Relaxed structures: Fd-3m Si(110) on I41/amd ScVO4(101)

3 cells of Si(110) on 2 of ScVO4(101), with [1-1-2] along [010]; the film is strained by +1.8% and −3.0% in the plane and +0.3% along its normal. The learned potential PET-MAD placed the film on the substrate, for up to three pairs of terminations. DFT then relaxed up to 6 Å on each side of the interface, with the rest of the substrate held and the rest of the film rigid, and the same atoms of each slab alone.

The interface (H6O64Sc16Si72V16), relaxed in r2SCAN+rVV10:
174
Lattice="-4.0377 5.4402 0 -7.3299 -5.4402 0 0 0 53.76" pbc="T T F"
O -7.446 -3.023 6.525
O -9.096 -0.81 6.528
O -3.412 -0.81 6.528
O -5.799 2.417 6.525
Sc -6.025 -4.469 6.77
Sc -4.379 0.971 6.77
O -6.094 -0.301 7.04
O -0.411 -0.301 7.04
O -8.496 2.129 7.223
O -2.812 2.129 7.223
V -8.761 -2.283 7.293
V -3.078 -2.283 7.293
V -5.992 -0.227 8.685
V -0.309 -0.227 8.685
O -6.231 -4.625 8.776
O -4.585 0.815 8.776
O -8.622 -2.18 9.025
O -2.938 -2.18 9.025
O -5.814 -1.741 9.438
O -7.388 0.384 9.439
O -1.704 0.384 9.439
O -4.168 3.7 9.438
Sc -4.721 -3.502 9.75
Sc -3.075 1.938 9.75
Sc -7.65 -1.459 10.852
Sc -1.967 -1.459 10.852
O -6.631 -3.28 11.223
O -9.098 0.042 11.223
O -3.414 0.042 11.223
O -4.985 2.161 11.223
O -3.779 -2.805 11.453
O -2.133 2.635 11.453
O -6.151 -0.347 11.94
O -0.468 -0.347 11.94
V -6.429 -4.772 12.006
V -4.783 0.668 12.006
V -9.271 -2.663 13.141
V -3.587 -2.663 13.141
O -7.903 -1.647 13.207
O -2.219 -1.647 13.207
O -6.237 -4.629 13.694
O -4.591 0.811 13.694
O -4.955 -2.048 13.952
O -7.433 1.29 13.952
O -1.75 1.29 13.952
O -3.309 3.392 13.952
Sc -6.429 -0.553 14.276
Sc -0.746 -0.553 14.276
Sc -5.234 -3.884 15.411
Sc -3.587 1.556 15.411
O -6.707 -2.389 15.735
O -8.267 -0.288 15.735
O -2.583 -0.288 15.735
O -5.061 3.051 15.735
O -7.071 -5.248 15.993
O -5.425 0.192 15.993
O -3.76 -2.79 16.481
V -8.075 -1.775 16.547
V -2.392 -1.775 16.547
O -2.114 2.65 16.481
V -6.88 -5.106 17.682
O -5.511 -4.091 17.748
V -5.234 0.334 17.682
O -3.865 1.35 17.748
O -7.921 -1.69 18.279
O -6.296 3.75 18.258
O -3.396 4.265 18.447
O -5.03 -1.137 18.518
O -6.613 0.926 18.468
O -0.96 0.893 18.487
Sc -8.083 2.427 18.791
Sc -2.406 2.421 18.786
Sc -6.764 -0.812 19.868
Sc -5.226 4.482 19.865
O -5.864 -2.716 20.24
O -8.382 0.512 20.178
O -4.168 2.659 20.211
O -2.768 0.43 20.368
O -7.113 2.863 20.628
O -9 -2.675 20.826
O -11.092 0.181 20.87
O -5.426 0.439 21.012
V -9.701 1.204 20.997
V -3.919 1.309 21.213
O -7.188 -1.099 22.014
O -5.425 4.219 21.976
V -6.895 3.297 22.243
V -8.436 -2.225 22.319
O -4.123 -1.177 22.665
O -9.651 1.184 22.667
Sc -4.003 5.302 22.922
Sc -5.816 0.044 23.001
O -4.15 1.493 23.178
O -7.111 1.715 23.33
O -8.11 -3.763 23.477
O -9.714 -1.413 23.464
Si -4.105 2.058 24.81
Si -5.652 -1.95 24.901
Si -7.601 2.33 24.884
Si -7.624 -3.159 25.035
Si -5.75 3.743 24.951
Si -9.618 -1.981 25.091
Si -3.952 0.701 26.75
Si -7.651 0.794 26.709
Si -5.803 -0.677 26.843
Si -9.619 -0.459 26.837
Si -7.516 -4.597 26.879
Si -1.986 -0.573 26.935
Si -9.503 -1.894 28.725
Si -7.802 2.112 28.7
Si -4.015 2.121 28.681
Si -7.566 -3.238 28.776
Si -5.672 -1.934 28.785
Si -5.94 3.483 28.788
Si -7.47 -4.638 30.667
Si -9.584 -0.571 30.667
Si -5.794 -0.571 30.667
Si -2.005 -0.571 30.667
Si -7.718 0.803 30.667
Si -3.929 0.803 30.667
Si -7.565 -3.291 32.592
Si -9.489 -1.917 32.592
Si -5.699 -1.917 32.592
Si -7.813 2.149 32.592
Si -4.024 2.149 32.592
Si -5.948 3.523 32.592
Si -7.47 -4.638 34.517
Si -9.584 -0.571 34.518
Si -5.794 -0.571 34.518
Si -2.005 -0.571 34.518
Si -7.718 0.803 34.517
Si -3.929 0.803 34.517
Si -7.565 -3.291 36.443
Si -9.489 -1.917 36.443
Si -5.699 -1.917 36.443
Si -7.813 2.149 36.443
Si -4.024 2.149 36.443
Si -5.948 3.523 36.443
Si -7.47 -4.638 38.368
Si -9.584 -0.571 38.368
Si -5.794 -0.571 38.368
Si -2.005 -0.571 38.368
Si -7.718 0.803 38.368
Si -3.929 0.803 38.368
Si -7.565 -3.291 40.294
Si -9.489 -1.917 40.294
Si -5.699 -1.917 40.294
Si -7.813 2.149 40.294
Si -4.024 2.149 40.294
Si -5.948 3.523 40.294
Si -7.466 -4.636 42.212
Si -9.583 -0.566 42.211
Si -5.793 -0.566 42.211
Si -2.004 -0.566 42.211
Si -7.715 0.804 42.212
Si -3.925 0.804 42.212
Si -7.563 -3.284 44.128
Si -9.482 -1.914 44.129
Si -5.693 -1.914 44.129
Si -7.811 2.156 44.128
Si -4.022 2.156 44.128
Si -5.942 3.526 44.129
Si -7.456 -4.641 46.031
Si -9.586 -0.552 46.031
Si -5.797 -0.552 46.031
Si -2.008 -0.552 46.031
Si -7.705 0.799 46.031
Si -3.915 0.799 46.031
H -7.429 -3.768 47.244
H -9.61 -1.429 47.242
H -5.82 -1.429 47.242
H -2.031 -1.429 47.242
H -7.677 1.673 47.244
H -3.888 1.673 47.244

The strained slab of Fd-3m Si(110) alone (H6Si72), relaxed in r2SCAN+rVV10:
78
Lattice="-4.0377 5.4402 0 -7.3299 -5.4402 0 0 0 35.84" pbc="T T F"
Si -9.364 -1.709 6.633
Si -5.575 -1.709 6.633
Si -5.823 3.732 6.633
Si -7.44 -2.857 7.348
Si -7.688 2.584 7.349
Si -3.899 2.584 7.349
Si -9.611 -0.583 8.731
Si -5.822 -0.583 8.731
Si -2.033 -0.583 8.732
Si -7.48 -4.657 8.796
Si -7.728 0.784 8.796
Si -3.939 0.784 8.796
Si -7.577 -3.267 10.722
Si -9.498 -1.888 10.695
Si -5.71 -1.888 10.695
Si -7.825 2.173 10.722
Si -4.035 2.173 10.722
Si -5.958 3.552 10.695
Si -7.478 -4.627 12.64
Si -9.592 -0.56 12.64
Si -5.803 -0.56 12.64
Si -2.014 -0.56 12.64
Si -7.727 0.813 12.64
Si -3.937 0.813 12.64
Si -7.573 -3.281 14.566
Si -9.497 -1.907 14.566
Si -5.708 -1.907 14.566
Si -7.822 2.16 14.566
Si -4.032 2.16 14.566
Si -5.956 3.533 14.566
Si -7.478 -4.627 16.491
Si -9.592 -0.56 16.491
Si -5.803 -0.56 16.491
Si -2.014 -0.56 16.491
Si -7.727 0.813 16.491
Si -3.937 0.813 16.491
Si -7.573 -3.281 18.417
Si -9.497 -1.907 18.416
Si -5.708 -1.907 18.416
Si -7.822 2.16 18.417
Si -4.032 2.16 18.417
Si -5.956 3.533 18.416
Si -7.478 -4.627 20.342
Si -9.592 -0.56 20.342
Si -5.803 -0.56 20.342
Si -2.014 -0.56 20.342
Si -7.727 0.813 20.342
Si -3.937 0.813 20.342
Si -7.573 -3.281 22.268
Si -9.497 -1.907 22.267
Si -5.708 -1.907 22.267
Si -7.822 2.16 22.268
Si -4.032 2.16 22.268
Si -5.956 3.533 22.267
Si -7.475 -4.626 24.185
Si -9.591 -0.556 24.184
Si -5.802 -0.556 24.184
Si -2.013 -0.556 24.184
Si -7.723 0.814 24.185
Si -3.934 0.814 24.185
Si -7.571 -3.274 26.102
Si -9.491 -1.904 26.102
Si -5.702 -1.904 26.102
Si -7.82 2.166 26.102
Si -4.031 2.166 26.102
Si -5.95 3.536 26.102
Si -7.465 -4.63 28.005
Si -9.595 -0.542 28.005
Si -5.806 -0.542 28.005
Si -2.016 -0.542 28.005
Si -7.713 0.81 28.005
Si -3.924 0.81 28.005
H -7.437 -3.757 29.217
H -9.618 -1.418 29.216
H -5.829 -1.418 29.216
H -2.04 -1.418 29.216
H -7.686 1.683 29.217
H -3.897 1.683 29.217
